Relaxed structures: P4/nmm WO3(001) on Fm-3m KF(100)

1 cell of WO3(001) on 2 of KF(100), with [010] along [001]; the film is strained by −0.5% and −0.5% in the plane and +1.2% along its normal. The learned potential PET-MAD placed the film on the substrate, for up to three pairs of terminations. DFT then relaxed up to 6 Å on each side of the interface, with the rest of the substrate held and the rest of the film rigid, and the same atoms of each slab alone.

The strained slab of P4/nmm WO3(001) alone (36 O and 12 W atoms), relaxed in r2SCAN+rVV10:
48
Lattice="3.7311 3.7311 0 -3.7311 3.7311 0 0 0 38.4" pbc="T T F"
O 0.009 5.538 7.162
W 0.017 5.531 8.845
O -1.821 1.902 9.146
O 0.1 3.638 9.147
O 3.648 3.705 9.156
O -1.887 5.447 9.157
W 0.015 1.8 9.587
O 0.014 5.536 11.196
O 0.011 1.804 11.309
W 0.014 5.532 12.929
O 0.058 3.67 13.247
O -1.852 5.492 13.248
O 1.879 5.58 13.25
O -0.03 7.4 13.25
W 0.013 1.801 13.569
O 0.012 5.536 15.179
O 0.013 1.806 15.284
W 0.014 5.532 16.894
O 0.058 3.67 17.214
O -1.852 5.492 17.215
O 1.879 5.58 17.217
O -0.03 7.4 17.217
W 0.013 1.801 17.536
O 0.012 5.536 19.146
O 0.013 1.806 19.252
W 0.014 5.532 20.861
O 0.058 3.67 21.182
O -1.852 5.492 21.183
O 1.879 5.58 21.184
O -0.03 7.4 21.184
W 0.013 1.801 21.503
O 0.012 5.536 23.113
O 0.013 1.806 23.219
W 0.014 5.532 24.828
O 0.058 3.67 25.149
O -1.852 5.492 25.15
O 1.879 5.58 25.152
O -0.03 7.4 25.152
W 0.013 1.801 25.471
O 0.014 5.533 27.113
O 0.012 1.808 27.208
W 0.018 5.535 28.828
O 0.084 3.701 29.268
O -1.82 5.46 29.27
O 1.844 5.61 29.269
O -0.066 7.368 29.265
W 0.019 1.803 29.571
O 0.014 1.806 31.255
